Relaxed structures: Fd-3m MgIn2S4(100) on I-42d SiO2(001)

2 cells of MgIn2S4(100) on 5 of SiO2(001), with [010] along [120]; the film is strained by +1.5% and +1.5% in the plane and −2.0% along its normal. The learned potential PET-MAD placed the film on the substrate, for up to three pairs of terminations. DFT then relaxed up to 6 Å on each side of the interface, with the rest of the substrate held and the rest of the film rigid, and the same atoms of each slab alone.

The interface (28 In, 14 Mg, 100 O, 56 S and 50 Si atoms), relaxed in r2SCAN+rVV10:
248
Lattice="4.8856 9.7713 0 -9.7713 4.8856 0 0 0 50.4" pbc="T T F"
O -2.706 3.161 6.685
O -7.592 8.046 6.685
O -2.706 8.046 6.685
O 2.179 8.046 6.685
O -2.706 12.932 6.685
Si -7.086 4.274 7.572
Si -2.2 4.274 7.572
Si -7.086 9.159 7.572
Si -2.2 9.159 7.572
Si 2.685 9.16 7.572
O -5.567 4.529 7.987
O -0.682 4.529 7.987
O -5.567 9.415 7.987
O -0.682 9.415 7.987
O 4.204 9.415 7.987
O -7.985 5.303 8.431
O -3.099 5.303 8.431
O 1.787 5.303 8.431
O -3.099 10.188 8.431
O 1.787 10.188 8.431
Si -9.439 5.085 9.111
Si -4.553 5.085 9.111
Si 0.332 5.085 9.111
Si -4.553 9.971 9.111
Si 0.332 9.971 9.111
O -0.257 1.563 9.726
O -5.143 6.449 9.726
O -0.258 6.449 9.726
O -5.143 11.335 9.726
O -0.258 11.335 9.726
O -4.333 3.999 10.286
O 0.553 3.999 10.286
O -4.333 8.884 10.286
O 0.553 8.884 10.286
O -4.333 13.77 10.286
Si -4.828 2.606 10.919
Si 0.057 2.606 10.919
Si -4.828 7.492 10.919
Si 0.057 7.492 10.919
Si -4.828 12.377 10.919
O -1.257 2.931 11.786
O -6.142 7.817 11.786
O -1.257 7.817 11.786
O 3.629 7.817 11.786
O -1.257 12.702 11.786
O -3.687 1.95 11.85
O -8.572 6.836 11.85
O -3.687 6.836 11.85
O 1.199 6.835 11.85
O -3.687 11.721 11.85
Si -2.443 2.443 12.752
Si -7.329 7.329 12.752
Si -2.443 7.329 12.752
Si 2.443 7.329 12.752
Si -2.443 12.214 12.752
O -1.916 1.221 13.665
O -2.97 3.664 13.665
O -6.801 6.107 13.665
O -1.916 6.107 13.665
O 2.97 6.107 13.665
O -7.856 8.55 13.665
O -2.97 8.55 13.665
O 1.916 8.55 13.665
O -1.916 10.993 13.665
O -2.97 13.436 13.665
Si -7.329 4.886 14.577
Si -2.443 4.886 14.577
Si 2.443 4.886 14.577
Si -2.443 9.771 14.577
Si 2.443 9.771 14.577
O -6.107 4.359 15.489
O -1.221 4.359 15.489
O -8.55 5.413 15.489
O -3.664 5.413 15.489
O 1.221 5.413 15.489
O -6.107 9.244 15.489
O -1.221 9.244 15.489
O 3.664 9.244 15.489
O -3.664 10.299 15.489
O 1.221 10.299 15.489
Si 0 0 16.401
Si -4.886 4.886 16.401
Si 0 4.886 16.401
Si -4.886 9.771 16.401
Si 0 9.771 16.401
O -0.527 1.221 17.314
O -4.359 3.664 17.314
O 0.527 3.664 17.314
O -5.413 6.107 17.314
O -0.527 6.107 17.314
O -4.359 8.55 17.314
O 0.527 8.55 17.314
O -5.413 10.993 17.314
O -0.527 10.993 17.314
O -4.359 13.435 17.314
Si -4.886 2.443 18.226
Si 0 2.443 18.226
Si -4.886 7.329 18.226
Si 0 7.329 18.226
Si -4.886 12.214 18.226
O 1.282 6.739 19.016
O -1.277 12.82 19.027
O -1.221 2.959 19.135
O -8.551 6.733 19.081
O 3.667 7.943 19.08
O -3.665 11.625 19.092
O -3.653 6.94 19.211
O -6.106 7.742 19.192
O -3.716 2.057 19.282
O -1.152 7.73 19.28
Si 2.464 7.309 19.943
Si -2.516 12.367 19.945
Si -7.413 7.334 20.04
Si -2.366 2.405 20.124
Si -2.441 7.368 20.191
O 1.81 3.802 20.707
O -3.249 13.614 20.671
O -1.861 1.044 20.843
O -6.632 10.994 20.78
O 1.8 8.462 20.858
O -1.921 11.262 20.967
O -2.718 8.704 21.077
O -2.212 6.153 21.233
O -7.155 6.262 21.208
O -2.572 3.536 21.252
Si -7.249 9.783 21.647
Si -7.624 4.853 21.837
Si 2.377 9.656 21.769
Si -2.494 10.079 21.879
Si -2.422 4.852 22.176
O -6.249 4.15 22.312
O 1.31 5.541 22.487
O -6.045 9.086 22.478
O 1.148 10.319 22.578
O -3.864 10.529 22.595
O 3.468 9.001 22.761
O -8.768 5.058 22.97
O -3.781 4.876 23.059
O -1.365 9.96 23.081
O -1.154 4.829 23.206
Si -5.171 4.162 23.513
Si -4.878 9.621 23.488
Si -0.007 10.753 23.59
Si 0.36 5.137 23.722
O -4.885 2.578 23.788
Si 4.557 9.544 23.841
S -3.691 7.924 24.307
S -1.427 1.61 24.469
O 1.054 3.969 24.552
S 0.513 7.001 24.829
O -5.469 10.227 24.808
S -6.095 5.283 25.007
In -1.428 8.556 25.081
O 0.102 10.149 25.094
O -4.937 13.498 25.075
In 0.272 2.651 25.861
Mg 1.553 10.984 26.13
Mg -5.222 8.951 26.199
S -2.723 11.932 27.138
In -5.05 12.999 27.085
In -6.288 4.339 27.283
S -3.83 3.369 27.425
In 1.03 6.829 27.416
S -0.351 4.54 27.54
S -8.686 5.865 27.463
S 2.321 9.131 27.487
S -4.941 6.889 27.606
S -1.42 8.069 27.552
S -6.353 10.711 27.565
In -2.67 5.736 27.738
Mg -2.118 10.212 28.807
Mg 0.406 2.679 29.091
S -6.223 4.527 29.933
S 1.123 6.972 30.044
S -5.133 13.083 29.951
In -3.952 3.235 30.097
In -5.125 6.959 30.13
In 2.3 9.327 30.096
S -0.073 10.626 30.126
In -6.232 10.729 30.125
S -1.627 2.001 30.184
S -2.811 5.631 30.225
S -7.362 8.286 30.202
S -3.976 9.388 30.182
Mg -0.812 6.351 31.437
Mg -3.255 13.68 31.437
S -3.833 3.172 32.716
S -5.112 7.093 32.717
S 2.217 9.536 32.717
S -6.276 10.5 32.716
In -1.419 2.077 32.755
S -0.169 4.392 32.795
S -8.776 5.872 32.793
In -7.525 8.186 32.756
S -1.448 8.315 32.793
In -3.862 9.406 32.755
In -0.196 10.628 32.756
S -2.612 11.72 32.795
Mg -4.477 5.13 34.075
Mg 2.851 7.573 34.075
S -1.293 2.104 35.354
S -6.439 4.491 35.431
In -0.203 4.519 35.392
In -8.75 5.742 35.391
S -2.513 5.77 35.43
S 0.89 6.933 35.431
S -7.66 8.156 35.352
In -1.422 8.185 35.391
S -3.736 9.433 35.354
S -0.332 10.599 35.352
In -2.646 11.847 35.392
S -4.956 13.099 35.43
Mg -5.698 8.794 36.71
Mg 1.631 11.237 36.71
S -3.982 3.487 37.842
S -6.424 10.815 37.842
In -6.363 4.609 38.041
S -0.236 4.715 37.994
S -8.737 5.638 37.993
In -2.695 5.785 38.028
In 0.966 7.052 38.041
S -1.408 8.08 37.993
S -2.679 12.043 37.994
In -5.138 13.113 38.028
S -5.091 6.877 38.199
S 2.237 9.319 38.199
Mg 0.606 2.788 39.284
Mg -1.837 10.117 39.284
In -3.931 3.204 40.309
In -6.373 10.532 40.309
S -1.522 2.154 40.44
S -3.964 9.482 40.44
S -2.819 5.548 40.59
S -5.262 12.876 40.59
S -6.194 4.52 40.703
S 1.135 6.963 40.703
In -5.139 7.027 40.895
S -7.414 8.334 40.887
In 2.189 9.47 40.895
S -0.085 10.777 40.887
Mg -0.562 5.364 41.628
Mg -3.005 12.693 41.628
In -1.287 2.18 42.959
In -3.73 9.508 42.959
S -4.553 7.325 43.323
S 2.775 9.768 43.323
S -0.583 4.262 43.728
S -3.026 11.591 43.728

The strained slab of Fd-3m MgIn2S4(100) alone (28 In, 14 Mg and 56 S atoms), relaxed in r2SCAN+rVV10:
98
Lattice="4.8856 9.7713 0 -9.7713 4.8856 0 0 0 33.6" pbc="T T F"
S -1.619 2.193 7.141
S -7.231 8.298 7.176
S -3.547 9.307 7.302
S 0.496 7.225 7.501
In -1.602 8.238 7.908
In 0.433 2.936 8.001
Mg -5.475 8.781 8.677
Mg -2.639 1.666 9.139
In 1.047 6.884 9.914
S -2.679 12.143 9.908
S -8.775 5.708 9.997
S -0.251 4.537 10.109
S -6.273 10.813 10.132
S -3.943 3.438 10.234
S -4.979 6.713 10.184
S 2.362 9.256 10.217
In -6.478 4.594 10.378
S -1.446 7.966 10.444
In -4.986 13.117 10.364
In -2.562 5.625 10.496
Mg -2.15 10.186 11.405
Mg 0.409 2.642 11.586
S 1.122 6.949 12.671
In -3.92 3.218 12.833
In -5.069 7.002 12.81
In 2.172 9.339 12.809
S -4.022 9.401 12.84
In -6.356 10.626 12.771
S -0.135 10.643 12.837
S -1.591 1.993 12.863
S -6.185 4.591 12.882
S -7.387 8.21 12.853
S -5.23 13.026 12.879
S -2.822 5.625 12.976
Mg -0.817 6.349 14.144
Mg -3.259 13.678 14.144
S -3.838 3.17 15.422
S -5.116 7.091 15.423
S 2.212 9.533 15.423
S -6.28 10.498 15.422
In -1.424 2.075 15.461
S -0.174 4.389 15.501
S -8.781 5.87 15.499
In -7.53 8.183 15.462
S -1.452 8.313 15.499
In -3.867 9.404 15.461
In -0.201 10.626 15.462
S -2.617 11.718 15.501
Mg -4.482 5.127 16.781
Mg 2.847 7.57 16.781
S -1.298 2.102 18.06
S -6.444 4.488 18.138
In -0.208 4.516 18.099
In -8.755 5.74 18.097
S -2.518 5.768 18.137
S 0.885 6.931 18.138
S -7.665 8.154 18.058
In -1.426 8.183 18.097
S -3.74 9.431 18.06
S -0.337 10.597 18.058
In -2.651 11.845 18.099
S -4.961 13.096 18.137
Mg -5.702 8.792 19.417
Mg 1.626 11.235 19.417
S -3.986 3.484 20.549
S -6.429 10.813 20.549
In -6.367 4.607 20.747
S -0.241 4.713 20.7
S -8.741 5.635 20.7
In -2.7 5.782 20.734
In 0.961 7.05 20.747
S -1.413 8.078 20.7
S -2.684 12.041 20.7
In -5.142 13.111 20.734
S -5.096 6.874 20.906
S 2.233 9.317 20.906
Mg 0.602 2.786 21.991
Mg -1.841 10.115 21.991
In -3.935 3.202 23.016
In -6.378 10.53 23.016
S -1.526 2.151 23.147
S -3.969 9.48 23.147
S -2.824 5.546 23.297
S -5.266 12.874 23.297
S -6.198 4.518 23.409
S 1.13 6.961 23.409
In -5.144 7.024 23.602
S -7.418 8.332 23.594
In 2.185 9.467 23.602
S -0.09 10.775 23.594
Mg -0.567 5.362 24.334
Mg -3.01 12.69 24.334
In -1.291 2.178 25.666
In -3.734 9.506 25.666
S -4.558 7.322 26.029
S 2.771 9.765 26.029
S -0.588 4.26 26.435
S -3.031 11.588 26.435
